Relaxed structures: P63/mcm Hf5Si3(10-10) on Fm-3m TiC(100)

2 cells of Hf5Si3(10-10) on 9 of TiC(100), with [1-21-3] along [011]; the film is strained by +2.5% and −4.1% in the plane and +0.8% along its normal. The learned potential PET-MAD placed the film on the substrate, for up to three pairs of terminations. DFT then relaxed up to 6 Å on each side of the interface, with the rest of the substrate held and the rest of the film rigid, and the same atoms of each slab alone.

The interface (54 C, 40 Hf, 24 Si and 54 Ti atoms), relaxed in r2SCAN+rVV10:
172
Lattice="-9.1767 0 0 -3.0589 -9.1767 0 0 0 38.4" pbc="T T F"
C -9.178 -6.118 6.805
C -6.119 -6.118 6.805
C -3.06 -6.118 6.805
C -9.178 -3.059 6.805
C -6.119 -3.059 6.805
C -3.06 -3.059 6.805
C -6.119 0 6.805
C -3.06 0 6.805
C -0.001 0 6.805
Ti -10.708 -7.647 6.905
Ti -7.649 -7.647 6.905
Ti -4.59 -7.647 6.905
Ti -7.649 -4.588 6.905
Ti -4.59 -4.588 6.905
Ti -1.531 -4.588 6.905
Ti -7.649 -1.529 6.905
Ti -4.59 -1.529 6.905
Ti -1.531 -1.529 6.905
Ti -9.178 -9.175 8.995
Ti -6.119 -9.175 8.995
Ti -3.06 -9.175 8.995
C -10.708 -7.648 8.978
C -7.649 -7.648 8.978
C -4.59 -7.648 8.978
Ti -9.178 -6.116 8.995
Ti -6.119 -6.116 8.995
Ti -3.06 -6.116 8.995
C -7.649 -4.589 8.978
C -4.59 -4.589 8.978
C -1.531 -4.589 8.978
Ti -9.178 -3.057 8.995
Ti -6.119 -3.057 8.995
Ti -3.06 -3.057 8.995
C -7.649 -1.53 8.978
C -4.59 -1.53 8.978
C -1.531 -1.53 8.978
Ti -10.707 -7.645 11.139
Ti -7.648 -7.645 11.139
Ti -4.589 -7.645 11.139
C -9.177 -6.119 11.131
C -6.118 -6.119 11.131
C -3.059 -6.119 11.131
Ti -7.648 -4.586 11.139
Ti -4.589 -4.586 11.139
Ti -1.53 -4.586 11.139
C -9.177 -3.06 11.131
C -6.118 -3.06 11.131
C -3.059 -3.06 11.131
Ti -7.648 -1.527 11.139
Ti -4.589 -1.527 11.139
Ti -1.53 -1.527 11.139
C -6.118 -0.001 11.131
C -3.059 -0.001 11.131
C 0 -0.001 11.131
Ti -9.179 -9.164 13.3
Ti -6.125 -9.17 13.296
Ti -3.058 -9.161 13.285
C -7.651 -7.651 13.309
C -10.704 -7.642 13.309
C -4.589 -7.646 13.307
Ti -9.176 -6.129 13.3
Ti -6.121 -6.132 13.285
Ti -3.054 -6.123 13.295
C -7.648 -4.59 13.309
C -4.592 -4.586 13.307
C -1.53 -4.588 13.303
Ti -9.178 -3.059 13.27
Ti -6.119 -3.057 13.27
Ti -3.06 -3.058 13.265
C -7.648 -1.525 13.309
C -4.59 -1.527 13.303
C -1.527 -1.53 13.307
Ti -4.589 -7.646 15.441
Ti -10.69 -4.601 15.419
Ti -7.651 -4.599 15.398
Ti -4.598 -4.603 15.392
C -9.166 -3.053 15.449
C -6.13 -3.063 15.449
C -3.06 -3.058 15.434
Ti -7.646 -1.517 15.398
Ti -4.606 -1.515 15.419
Ti -1.521 -1.513 15.393
C -3.054 -9.161 15.469
Ti -7.658 -7.666 15.469
Ti -10.698 -7.627 15.469
C -9.166 -6.107 15.506
C -6.125 -6.132 15.468
C -3.067 -6.099 15.494
C -6.131 -0.009 15.506
C -3.053 -0.017 15.494
Ti -3.06 -3.058 17.407
Ti -3.057 -9.113 17.503
Ti -6.123 -6.179 17.501
Ti -6.142 -3.093 17.476
Ti -9.155 -3.022 17.476
Ti -9.127 -6.066 17.617
Ti -3.106 -6.029 17.576
Ti -3.015 -0.086 17.576
Ti -6.171 -0.049 17.617
C -7.657 -7.7 17.684
C -10.7 -7.592 17.684
C -4.59 -7.646 17.721
C -1.535 -4.543 17.692
C -4.585 -1.572 17.692
C -4.644 -4.548 17.786
C -1.477 -1.566 17.785
C -7.586 -4.562 17.859
C -7.71 -1.554 17.857
Hf -7.62 -8.006 19.845
Hf -10.743 -7.284 19.846
Hf -1.527 -3.72 19.774
Hf -4.594 -2.399 19.773
Hf -4.592 -7.643 20.001
Hf -7.651 -3.056 20.043
Hf -6.064 -5.181 20.067
Hf -9.246 -0.933 20.073
Si -8.783 -5.624 20.646
Si -6.521 -0.491 20.645
Si -3.445 -5.243 20.694
Si -2.687 -0.862 20.698
Si -5.746 -3.28 22.144
Si -9.557 -2.832 22.145
Si -2.72 -7.88 22.171
Si -6.465 -7.411 22.17
Hf -3.063 -3.055 22.493
Hf -9.181 -7.644 22.601
Hf -10.705 -5.369 22.604
Hf -4.602 -0.744 22.605
Hf -4.594 -5.87 23.126
Hf -7.644 -4.829 23.093
Hf -7.662 -1.28 23.095
Hf -1.532 -0.244 23.128
Hf -6.82 -7.658 24.833
Hf -11.541 -7.632 24.833
Si -9.273 -6.045 24.832
Si -2.975 -4.652 24.833
Hf -9.879 -3.07 24.833
Hf -5.423 -3.044 24.833
Si -3.155 -1.456 24.832
Si -6.034 -0.064 24.833
Hf -4.589 -5.89 26.572
Hf -7.652 -4.809 26.569
Hf -7.648 -1.302 26.572
Hf -1.534 -0.221 26.569
Hf -9.18 -7.643 27.111
Hf -10.711 -5.35 27.085
Hf -3.063 -3.055 27.111
Hf -4.593 -0.762 27.085
Si -2.644 -7.879 27.513
Si -6.54 -7.412 27.514
Si -5.703 -3.29 27.513
Si -9.599 -2.824 27.514
Si -8.77 -5.587 28.987
Si -3.473 -5.112 28.989
Si -2.652 -0.999 28.987
Si -6.532 -0.524 28.989
Hf -4.594 -7.645 29.397
Hf -6.123 -5.35 29.396
Hf -7.653 -3.057 29.397
Hf -9.182 -0.762 29.396
Hf -7.644 -8.204 29.988
Hf -10.717 -7.085 29.986
Hf -1.526 -3.615 29.988
Hf -4.599 -2.497 29.986
Hf -3.857 -5.382 31.57
Hf -8.394 -5.314 31.569
Hf -6.916 -0.793 31.57
Hf -2.276 -0.725 31.569
Si -3.17 -8.282 31.675
Si -6.016 -7.003 31.676
Si -6.228 -3.694 31.675
Si -9.075 -2.414 31.676

The strained slab of P63/mcm Hf5Si3(10-10) alone (40 Hf and 24 Si atoms), relaxed in r2SCAN+rVV10:
64
Lattice="-9.1767 0 0 -3.0589 -9.1767 0 0 0 25.6" pbc="T T F"
Hf -7.583 -8.09 6.901
Hf -10.795 -7.184 6.901
Hf -1.465 -3.501 6.901
Hf -4.677 -2.596 6.902
Hf -4.599 -7.639 7.311
Hf -7.658 -3.05 7.311
Hf -6.129 -5.345 7.354
Hf -9.188 -0.757 7.354
Si -8.791 -5.589 7.552
Si -3.466 -5.098 7.553
Si -2.674 -1 7.552
Si -6.525 -0.51 7.555
Si -2.685 -7.87 9.243
Si -6.513 -7.408 9.243
Si -5.743 -3.281 9.243
Si -9.572 -2.82 9.243
Hf -9.188 -7.638 9.561
Hf -10.717 -5.344 9.578
Hf -3.07 -3.05 9.561
Hf -4.599 -0.756 9.579
Hf -4.589 -5.863 10.137
Hf -7.669 -4.825 10.137
Hf -7.647 -1.275 10.138
Hf -1.551 -0.237 10.137
Hf -6.826 -7.652 11.872
Hf -11.547 -7.627 11.872
Si -9.279 -6.039 11.871
Si -2.981 -4.646 11.872
Hf -9.885 -3.064 11.872
Hf -5.429 -3.038 11.872
Si -3.161 -1.451 11.871
Si -6.04 -0.058 11.872
Hf -4.595 -5.884 13.611
Hf -7.658 -4.803 13.608
Hf -7.654 -1.296 13.611
Hf -1.54 -0.215 13.608
Hf -9.186 -7.638 14.15
Hf -10.717 -5.345 14.124
Hf -3.068 -3.049 14.15
Hf -4.599 -0.756 14.124
Si -2.65 -7.873 14.552
Si -6.545 -7.407 14.553
Si -5.709 -3.285 14.552
Si -9.604 -2.818 14.553
Si -8.775 -5.581 16.026
Si -3.479 -5.106 16.028
Si -2.658 -0.993 16.026
Si -6.538 -0.518 16.028
Hf -4.6 -7.639 16.436
Hf -6.129 -5.345 16.435
Hf -7.659 -3.051 16.436
Hf -9.188 -0.756 16.435
Hf -7.65 -8.198 17.027
Hf -10.723 -7.08 17.024
Hf -1.532 -3.61 17.027
Hf -4.605 -2.491 17.024
Hf -3.862 -5.376 18.609
Hf -8.4 -5.308 18.608
Hf -6.921 -0.788 18.609
Hf -2.282 -0.72 18.608
Si -3.175 -8.277 18.713
Si -6.022 -6.997 18.715
Si -6.234 -3.688 18.713
Si -9.081 -2.409 18.715

The interface (54 C, 40 Hf, 24 Si and 54 Ti atoms), relaxed in r2SCAN+rVV10:
172
Lattice="-9.1767 0 0 -3.0589 -9.1767 0 0 0 38.4" pbc="T T F"
C -9.178 -6.118 6.794
C -6.119 -6.118 6.794
C -3.06 -6.118 6.794
C -9.178 -3.059 6.794
C -6.119 -3.059 6.794
C -3.06 -3.059 6.794
C -6.119 0 6.794
C -3.06 0 6.794
C -0.001 0 6.794
Ti -10.708 -7.647 6.895
Ti -7.649 -7.647 6.895
Ti -4.59 -7.647 6.895
Ti -7.649 -4.588 6.895
Ti -4.59 -4.588 6.895
Ti -1.531 -4.588 6.895
Ti -7.649 -1.529 6.895
Ti -4.59 -1.529 6.895
Ti -1.531 -1.529 6.895
Ti -9.178 -9.175 8.984
Ti -6.119 -9.175 8.984
Ti -3.06 -9.175 8.984
C -10.708 -7.648 8.968
C -7.649 -7.648 8.968
C -4.59 -7.648 8.968
Ti -9.178 -6.116 8.984
Ti -6.119 -6.116 8.984
Ti -3.06 -6.116 8.984
C -7.649 -4.589 8.968
C -4.59 -4.589 8.968
C -1.531 -4.589 8.968
Ti -9.178 -3.057 8.984
Ti -6.119 -3.057 8.984
Ti -3.06 -3.057 8.984
C -7.649 -1.53 8.968
C -4.59 -1.53 8.968
C -1.531 -1.53 8.968
Ti -10.707 -7.645 11.129
Ti -7.648 -7.645 11.129
Ti -4.589 -7.645 11.129
C -9.177 -6.119 11.121
C -6.118 -6.119 11.121
C -3.059 -6.119 11.121
Ti -7.648 -4.586 11.129
Ti -4.589 -4.586 11.129
Ti -1.53 -4.586 11.129
C -9.177 -3.06 11.121
C -6.118 -3.06 11.121
C -3.059 -3.06 11.121
Ti -7.648 -1.527 11.129
Ti -4.589 -1.527 11.129
Ti -1.53 -1.527 11.129
C -6.118 -0.001 11.121
C -3.059 -0.001 11.121
C 0 -0.001 11.121
Ti -9.174 -9.165 13.256
Ti -6.113 -9.169 13.266
Ti -3.069 -9.173 13.267
C -4.589 -7.651 13.317
C -10.71 -7.649 13.308
C -7.65 -7.644 13.305
Ti -9.17 -6.113 13.26
Ti -6.119 -6.117 13.284
Ti -3.063 -6.118 13.274
C -7.643 -4.586 13.297
C -4.594 -4.594 13.296
C -1.53 -4.586 13.286
Ti -9.183 -3.059 13.265
Ti -6.119 -3.073 13.259
Ti -3.059 -3.065 13.261
C -7.65 -1.526 13.306
C -4.59 -1.53 13.296
C -1.526 -1.523 13.3
Ti -7.642 -1.51 15.347
Ti -4.601 -1.528 15.33
Ti -10.709 -7.658 15.373
Ti -7.644 -7.654 15.425
Ti -4.591 -7.657 15.43
C -9.181 -6.116 15.439
Ti -7.64 -4.569 15.423
Ti -4.593 -4.613 15.431
Ti -1.532 -4.581 15.388
C -3.069 -3.048 15.429
Ti -1.529 -1.521 15.412
C -12.217 -9.172 15.525
C -6.12 -6.145 15.527
C -3.056 -6.135 15.469
C -9.168 -3.023 15.463
C -6.118 -3.039 15.485
C -6.128 -0.011 15.473
C -3.067 -0.009 15.458
Ti -9.182 -6.024 17.425
Ti -3.065 -3.102 17.443
Ti -9.109 -9.169 17.54
Ti -3.022 -6.085 17.531
Ti -6.108 -3.121 17.536
Ti -9.214 -3.026 17.522
Ti -3.083 -0.042 17.491
Ti -3.101 -9.161 17.632
C -4.589 -4.602 17.597
C -7.644 -4.541 17.585
C -1.527 -4.544 17.58
Ti -6.151 -6.153 17.665
C -7.717 -7.657 17.824
C -1.554 -1.537 17.816
C -4.568 -7.687 17.882
C -10.69 -7.63 18.159
C -4.601 -1.516 18.236
C -7.643 -1.502 18.337
Si -4.187 -4.574 19.472
Si -7.892 -4.411 19.476
Si -10.454 -9.113 19.584
Si -4.952 -8.621 19.624
Hf -1.482 -4.418 19.84
Hf -2.971 -1.955 19.944
Hf -7.569 -8.901 19.975
Hf -9.166 -6.813 19.984
Hf -6.127 -2.285 20.21
Hf -2.966 -7.131 20.259
Hf -9.194 -1.646 20.257
Hf -6 -6.104 20.873
Si -1.551 -2.839 22.144
Hf -10.08 -8.988 22.19
Hf -5.227 -8.995 22.211
Si -10.628 -5.954 22.169
Hf -8.278 -4.397 22.175
Hf -3.923 -4.292 22.169
Si -4.547 -1.373 22.174
Si -7.794 -7.396 22.259
Hf -3.108 -7.195 23.885
Hf -6.134 -2.645 23.913
Hf -9.199 -1.578 23.929
Hf -6.154 -6.163 23.969
Hf -1.562 -4.396 24.445
Hf -3.084 -2.111 24.394
Hf -7.684 -8.996 24.479
Hf -9.222 -6.696 24.451
Si -5.027 -8.756 24.87
Si -4.208 -4.632 24.87
Si -8.086 -4.167 24.87
Si -7.267 -0.043 24.87
Si -7.268 -6.924 26.362
Si -11.146 -6.46 26.362
Si -1.15 -2.336 26.362
Si -5.029 -1.872 26.362
Hf -3.089 -8.987 26.781
Hf -4.619 -6.693 26.756
Hf -6.148 -4.399 26.781
Hf -7.678 -2.105 26.756
Hf -9.204 -8.454 27.305
Hf -9.207 -4.932 27.301
Hf -3.086 -3.866 27.305
Hf -3.089 -0.344 27.301
Hf -11.404 -6.712 29.009
Hf -7.017 -6.677 29.009
Hf -5.286 -2.123 29.009
Hf -0.899 -2.089 29.009
Si -4.54 -8.317 29.052
Si -4.702 -5.07 29.054
Si -7.599 -3.729 29.052
Si -7.761 -0.482 29.054
Hf -9.209 -4.924 30.848
Hf -3.091 -0.336 30.848
Hf -9.221 -8.458 30.856
Hf -3.103 -3.869 30.856
Hf -3.093 -8.987 31.331
Hf -4.628 -6.696 31.287
Hf -6.152 -4.398 31.331
Hf -7.686 -2.107 31.287
Si -7.277 -6.878 31.71
Si -11.155 -6.5 31.708
Si -1.159 -2.29 31.71
Si -5.037 -1.911 31.708

The strained slab of P63/mcm Hf5Si3(10-10) alone (40 Hf and 24 Si atoms), relaxed in r2SCAN+rVV10:
64
Lattice="-9.1767 0 0 -3.0589 -9.1767 0 0 0 25.6" pbc="T T F"
Si -10.314 -9.16 6.692
Si -5.034 -8.761 6.692
Si -4.196 -4.571 6.692
Si -8.093 -4.173 6.692
Hf -7.674 -8.96 7.143
Hf -9.204 -6.666 7.066
Hf -1.556 -4.372 7.144
Hf -3.086 -2.078 7.066
Hf -3.087 -7.205 7.585
Hf -6.143 -6.127 7.585
Hf -6.145 -2.616 7.585
Hf -9.202 -1.539 7.586
Si -7.756 -7.315 9.347
Si -10.651 -6.018 9.347
Si -1.639 -2.725 9.347
Si -4.532 -1.429 9.347
Hf -5.291 -8.977 9.389
Hf -10.058 -8.943 9.389
Hf -8.35 -4.389 9.389
Hf -3.94 -4.356 9.389
Hf -3.087 -7.2 11.113
Hf -6.144 -6.133 11.113
Hf -6.146 -2.611 11.113
Hf -9.203 -1.545 11.113
Hf -7.674 -8.96 11.615
Hf -9.204 -6.667 11.611
Hf -1.556 -4.372 11.614
Hf -3.086 -2.078 11.611
Si -5.024 -8.729 12.056
Si -4.206 -4.605 12.055
Si -8.083 -4.141 12.056
Si -7.265 -0.017 12.055
Si -7.265 -6.897 13.547
Si -11.144 -6.433 13.547
Si -1.147 -2.309 13.547
Si -5.026 -1.845 13.547
Hf -4.617 -6.667 13.941
Hf -7.676 -2.078 13.941
Hf -3.086 -8.96 13.966
Hf -6.145 -4.372 13.966
Hf -9.201 -8.427 14.49
Hf -9.205 -4.905 14.486
Hf -3.084 -3.839 14.49
Hf -3.087 -0.317 14.486
Si -4.537 -8.291 16.238
Hf -11.401 -6.685 16.194
Hf -7.015 -6.65 16.194
Si -4.7 -5.044 16.239
Si -7.596 -3.702 16.238
Hf -5.283 -2.096 16.194
Hf -0.897 -2.062 16.194
Si -7.759 -0.455 16.239
Hf -9.219 -8.431 18.041
Hf -9.206 -4.898 18.034
Hf -3.101 -3.843 18.041
Hf -3.088 -0.309 18.034
Hf -3.091 -8.96 18.517
Hf -4.625 -6.669 18.473
Hf -6.15 -4.372 18.517
Hf -7.684 -2.081 18.473
Si -7.275 -6.852 18.896
Si -11.152 -6.473 18.893
Si -1.157 -2.263 18.896
Si -5.034 -1.885 18.893

The interface (54 C, 40 Hf, 24 Si and 54 Ti atoms), relaxed in r2SCAN+rVV10:
172
Lattice="-9.1767 0 0 -3.0589 -9.1767 0 0 0 38.4" pbc="T T F"
C -9.178 -6.118 6.846
C -6.119 -6.118 6.846
C -3.06 -6.118 6.846
C -9.178 -3.059 6.846
C -6.119 -3.059 6.846
C -3.06 -3.059 6.846
C -6.119 0 6.846
C -3.06 0 6.846
C -0.001 0 6.846
Ti -10.708 -7.647 6.946
Ti -7.649 -7.647 6.946
Ti -4.59 -7.647 6.946
Ti -7.649 -4.588 6.946
Ti -4.59 -4.588 6.946
Ti -1.531 -4.588 6.946
Ti -7.649 -1.529 6.946
Ti -4.59 -1.529 6.946
Ti -1.531 -1.529 6.946
Ti -9.178 -9.175 9.035
Ti -6.119 -9.175 9.035
Ti -3.06 -9.175 9.035
C -10.708 -7.648 9.019
C -7.649 -7.648 9.019
C -4.59 -7.648 9.019
Ti -9.178 -6.116 9.035
Ti -6.119 -6.116 9.035
Ti -3.06 -6.116 9.035
C -7.649 -4.589 9.019
C -4.59 -4.589 9.019
C -1.531 -4.589 9.019
Ti -9.178 -3.057 9.035
Ti -6.119 -3.057 9.035
Ti -3.06 -3.057 9.035
C -7.649 -1.53 9.019
C -4.59 -1.53 9.019
C -1.531 -1.53 9.019
Ti -10.707 -7.645 11.18
Ti -7.648 -7.645 11.18
Ti -4.589 -7.645 11.18
C -9.177 -6.119 11.172
C -6.118 -6.119 11.172
C -3.059 -6.119 11.172
Ti -7.648 -4.586 11.18
Ti -4.589 -4.586 11.18
Ti -1.53 -4.586 11.18
C -9.177 -3.06 11.172
C -6.118 -3.06 11.172
C -3.059 -3.06 11.172
Ti -7.648 -1.527 11.18
Ti -4.589 -1.527 11.18
Ti -1.53 -1.527 11.18
C -6.118 -0.001 11.172
C -3.059 -0.001 11.172
C 0 -0.001 11.172
Ti -9.18 -9.163 13.322
Ti -6.121 -9.165 13.313
Ti -3.059 -9.162 13.312
C -10.708 -7.644 13.35
C -7.649 -7.649 13.347
Ti -9.181 -6.119 13.345
Ti -6.118 -6.117 13.341
Ti -3.056 -6.114 13.345
C -4.588 -4.585 13.347
Ti -9.179 -3.072 13.312
Ti -6.116 -3.07 13.314
Ti -3.057 -3.071 13.323
C -7.65 -1.528 13.343
C -4.589 -1.528 13.341
C -1.528 -1.529 13.342
C -4.587 -7.641 13.354
C -7.65 -4.592 13.355
C -1.529 -4.589 13.35
Ti -7.641 -1.526 15.419
Ti -4.589 -1.528 15.422
Ti -1.537 -1.533 15.421
C -3.065 -9.175 15.491
Ti -10.703 -7.636 15.495
Ti -7.66 -7.647 15.484
Ti -4.585 -7.61 15.475
C -6.119 -6.116 15.524
Ti -7.651 -4.622 15.476
Ti -4.577 -4.585 15.487
Ti -1.534 -4.598 15.498
C -9.171 -3.059 15.493
C -6.127 -3.051 15.487
C -3.054 -3.047 15.529
C -6.124 -0.01 15.525
C -3.051 -0.005 15.483
C -9.18 -6.132 15.554
C -3.057 -6.101 15.554
Ti -9.163 -3.052 17.487
Ti -6.124 -3.029 17.489
Ti -3.052 -0.023 17.482
Ti -0.019 0 17.483
Ti -6.119 -6.118 17.59
Ti -3.072 -3.017 17.607
Ti -6.106 -0.038 17.599
C -7.628 -7.712 17.718
Ti -9.187 -6.178 17.672
Ti -3.048 -6.059 17.675
C -4.609 -4.522 17.719
C -4.588 -1.524 17.734
C -10.732 -7.68 17.757
C -4.59 -7.608 17.791
C -10.681 -4.555 17.759
C -7.647 -4.628 17.807
C -7.672 -1.557 17.774
C -1.507 -1.495 17.758
Si -7.681 -2.148 19.64
Si -1.5 -0.971 19.632
Si -4.586 -6.987 19.703
Si -7.649 -5.297 19.718
Hf -7.212 -8.284 19.872
Hf -11.151 -8.216 19.889
Hf -10.248 -4.061 19.894
Hf -5.035 -3.997 19.874
Hf -3.056 -5.639 21.547
Hf -3.059 -2.095 21.534
Hf -6.117 -1.02 21.534
Hf -9.18 -6.649 21.554
Hf -6.118 -6.146 21.913
Hf -9.175 -1.554 21.899
Hf -4.6 -8.463 21.985
Hf -7.636 -3.825 22
Si -7.233 -8.685 22.517
Si -11.123 -8.215 22.541
Si -10.292 -4.07 22.543
Si -5 -3.606 22.518
Si -4.193 -6.394 23.961
Si -8.042 -5.895 23.964
Si -7.26 -1.771 23.956
Si -1.919 -1.337 23.955
Hf -9.167 -8.432 24.424
Hf -10.706 -6.144 24.404
Hf -3.069 -3.855 24.424
Hf -4.589 -1.556 24.388
Hf -3.057 -8.978 24.918
Hf -6.12 -7.899 24.921
Hf -6.115 -4.389 24.918
Hf -9.178 -3.31 24.921
Si -7.74 -9.134 26.658
Si -10.619 -7.741 26.659
Hf -8.346 -6.159 26.658
Hf -3.89 -6.133 26.659
Si -1.622 -4.545 26.658
Si -4.501 -3.153 26.659
Hf -2.228 -1.57 26.658
Hf -6.949 -1.545 26.659
Hf -3.055 -8.96 28.38
Hf -6.124 -7.916 28.381
Hf -6.114 -4.372 28.38
Hf -9.183 -3.327 28.381
Hf -9.178 -8.438 28.94
Hf -3.06 -3.85 28.94
Hf -10.707 -6.144 28.975
Hf -4.589 -1.556 28.975
Si -4.197 -6.384 29.284
Si -8.04 -5.905 29.283
Si -7.256 -1.795 29.284
Si -1.922 -1.316 29.283
Si -7.255 -8.667 30.945
Si -11.1 -8.206 30.939
Si -10.313 -4.079 30.945
Si -4.982 -3.617 30.939
Hf -4.588 -8.439 31.169
Hf -6.117 -6.143 31.209
Hf -7.647 -3.851 31.169
Hf -9.176 -1.555 31.209
Hf -9.114 -6.595 31.642
Hf -3.125 -5.688 31.643
Hf -2.996 -2.007 31.642
Hf -6.184 -1.099 31.643

The strained slab of P63/mcm Hf5Si3(10-10) alone (40 Hf and 24 Si atoms), relaxed in r2SCAN+rVV10:
64
Lattice="-9.1767 0 0 -3.0589 -9.1767 0 0 0 25.6" pbc="T T F"
Si -4.705 -6.808 6.86
Si -7.526 -5.467 6.86
Si -7.764 -2.22 6.86
Si -1.408 -0.879 6.86
Hf -11.464 -8.441 6.986
Hf -6.885 -8.422 6.987
Hf -5.346 -3.853 6.986
Hf -9.944 -3.833 6.987
Hf -9.177 -6.686 8.547
Hf -3.053 -5.589 8.547
Hf -3.059 -2.097 8.547
Hf -6.112 -1 8.547
Hf -6.115 -6.138 9.131
Hf -9.174 -1.549 9.131
Hf -4.586 -8.432 9.15
Hf -7.645 -3.844 9.151
Si -7.24 -8.672 9.568
Si -11.109 -8.19 9.567
Si -10.299 -4.084 9.568
Si -4.992 -3.602 9.567
Si -4.169 -6.373 11.037
Si -8.062 -5.902 11.037
Si -7.228 -1.784 11.037
Si -1.944 -1.314 11.037
Hf -10.704 -6.137 11.45
Hf -4.586 -1.549 11.45
Hf -9.175 -8.431 11.474
Hf -3.057 -3.843 11.474
Hf -3.054 -8.971 11.988
Hf -6.117 -7.892 11.991
Hf -6.113 -4.383 11.988
Hf -9.176 -3.304 11.991
Si -7.737 -9.127 13.728
Si -10.616 -7.735 13.729
Hf -8.343 -6.152 13.728
Hf -3.888 -6.127 13.729
Si -1.619 -4.539 13.728
Si -4.498 -3.146 13.729
Hf -2.225 -1.564 13.728
Hf -6.947 -1.538 13.729
Hf -3.052 -8.954 15.45
Hf -6.111 -4.366 15.45
Hf -6.121 -7.909 15.451
Hf -9.18 -3.321 15.451
Hf -9.175 -8.432 16.009
Hf -10.704 -6.138 16.045
Hf -3.057 -3.843 16.009
Hf -4.586 -1.549 16.045
Si -4.194 -6.377 16.353
Si -8.037 -5.898 16.353
Si -7.253 -1.789 16.353
Si -1.92 -1.31 16.353
Si -7.252 -8.66 18.015
Si -11.097 -8.199 18.009
Si -10.311 -4.072 18.015
Si -4.98 -3.611 18.009
Hf -4.586 -8.433 18.238
Hf -7.645 -3.844 18.238
Hf -6.114 -6.137 18.279
Hf -9.173 -1.548 18.279
Hf -9.111 -6.589 18.712
Hf -3.123 -5.681 18.713
Hf -2.993 -2 18.712
Hf -6.181 -1.093 18.713
